Relaxed crystal structures

Mo12Ge11Si13H (Pm), no spin, relaxed in r2SCAN:
{"group": "Pm", "cell": {"a": 6.199, "b": 10.222, "c": 8.463, "beta": 90.1}, "sites": [["Mo", "1a", 0.2539, 0, 0.1707], ["Mo", "1a", 0.7557, 0, 0.3336], ["Mo", "2c", 0.2558, 0.3333, 0.1738], ["Mo", "2c", 0.7551, 0.333, 0.3349], ["Mo", "2c", 0.7503, 0.1651, 0.8345], ["Mo", "2c", 0.2481, 0.1647, 0.6754], ["Mo", "1b", 0.7478, 0.5, 0.8344], ["Mo", "1b", 0.2482, 0.5, 0.6739], ["Si", "1a", 0.05, 0, 0.8981], ["Ge", "1a", 0.5792, 0, 0.6274], ["Ge", "2c", 0.0704, 0.3337, 0.8767], ["Ge", "2c", 0.5706, 0.3333, 0.6321], ["Ge", "2c", 0.9322, 0.1682, 0.1333], ["Ge", "2c", 0.4324, 0.1668, 0.375], ["Ge", "1b", 0.9327, 0.5, 0.1324], ["Ge", "1b", 0.4331, 0.5, 0.3761], ["Si", "1a", 0.1308, 0, 0.4618], ["Si", "1a", 0.6305, 0, 0.0423], ["Si", "2c", 0.1319, 0.334, 0.4651], ["Si", "2c", 0.6319, 0.3334, 0.0423], ["Si", "2c", 0.8731, 0.1672, 0.5422], ["Si", "2c", 0.371, 0.1675, 0.9662], ["Si", "1b", 0.8714, 0.5, 0.543], ["Si", "1b", 0.372, 0.5, 0.9656], ["H", "1a", 0.2534, 0, 0.7636]]}

Mo12Ge12Si12H (Pm), no spin, relaxed in r2SCAN:
{"group": "Pm", "cell": {"a": 6.214, "b": 10.236, "c": 8.47, "beta": 90.18}, "sites": [["Mo", "1a", 0.2539, 0, 0.1707], ["Mo", "1a", 0.7547, 0, 0.332], ["Mo", "2c", 0.2541, 0.3336, 0.1721], ["Mo", "2c", 0.7536, 0.3335, 0.3337], ["Mo", "2c", 0.7459, 0.167, 0.8326], ["Mo", "2c", 0.2485, 0.1657, 0.6728], ["Mo", "1b", 0.7461, 0.5, 0.8331], ["Mo", "1b", 0.2469, 0.5, 0.6721], ["Ge", "1a", 0.0508, 0, 0.8918], ["Ge", "1a", 0.5807, 0, 0.6251], ["Ge", "2c", 0.0686, 0.3336, 0.8746], ["Ge", "2c", 0.5693, 0.3339, 0.6301], ["Ge", "2c", 0.9296, 0.1691, 0.1335], ["Ge", "2c", 0.4311, 0.1668, 0.3732], ["Ge", "1b", 0.9315, 0.5, 0.1308], ["Ge", "1b", 0.4316, 0.5, 0.3744], ["Si", "1a", 0.1295, 0, 0.4606], ["Si", "1a", 0.6274, 0, 0.0407], ["Si", "2c", 0.131, 0.3344, 0.4632], ["Si", "2c", 0.6305, 0.3343, 0.0413], ["Si", "2c", 0.8728, 0.1679, 0.5405], ["Si", "2c", 0.3712, 0.1691, 0.9652], ["Si", "1b", 0.8705, 0.5, 0.5418], ["Si", "1b", 0.3699, 0.5, 0.9639], ["H", "1a", 0.2811, 0, 0.755]]}

MoGeSi (Pnma), relaxed in r2SCAN:
{"group": "Pnma", "cell": {"a": 6.528, "b": 3.265, "c": 7.992}, "sites": [["Mo", "4c", 0.1242, 0.25, 0.2475], ["Ge", "4c", 0.1302, 0.25, 0.5858], ["Si", "4c", 0.1188, 0.25, 0.9124]]}

MoBeSi (Pnma), relaxed in r2SCAN:
{"group": "Pnma", "cell": {"a": 6.195, "b": 3.312, "c": 7.09}, "sites": [["Mo", "4c", 0.0571, 0.25, 0.6887], ["Be", "4c", 0.1258, 0.25, 0.0748], ["Si", "4c", 0.7451, 0.25, 0.1147]]}

MoSiAs (Pnma), relaxed in LDA:
{"group": "Pnma", "cell": {"a": 6.475, "b": 3.286, "c": 8.31}, "sites": [["Mo", "4c", 0.249, 0.25, 0.1567], ["As", "4c", 0.0731, 0.25, 0.8606], ["Si", "4c", 0.1197, 0.25, 0.4495]]}

MoAlSi (Pnma), relaxed in r2SCAN:
{"group": "Pnma", "cell": {"a": 6.056, "b": 3.406, "c": 8.273}, "sites": [["Mo", "4c", 0.1244, 0.25, 0.2424], ["Al", "4c", 0.1241, 0.25, 0.5816], ["Si", "4c", 0.1323, 0.25, 0.9085]]}

MoAlSiH (Pnma), relaxed in r2SCAN:
{"group": "Pnma", "cell": {"a": 6.531, "b": 3.404, "c": 8.132}, "sites": [["Mo", "4c", 0.1235, 0.25, 0.2461], ["Al", "4c", 0.1409, 0.25, 0.5751], ["Si", "4c", 0.116, 0.25, 0.9105], ["H", "4c", 0.3802, 0.25, 0.1451]]}

MoGeSi (Pnma), relaxed in LDA:
{"group": "Pnma", "cell": {"a": 6.457, "b": 3.229, "c": 7.94}, "sites": [["Mo", "4c", 0.1243, 0.25, 0.2476], ["Ge", "4c", 0.1297, 0.25, 0.5855], ["Si", "4c", 0.1195, 0.25, 0.9126]]}
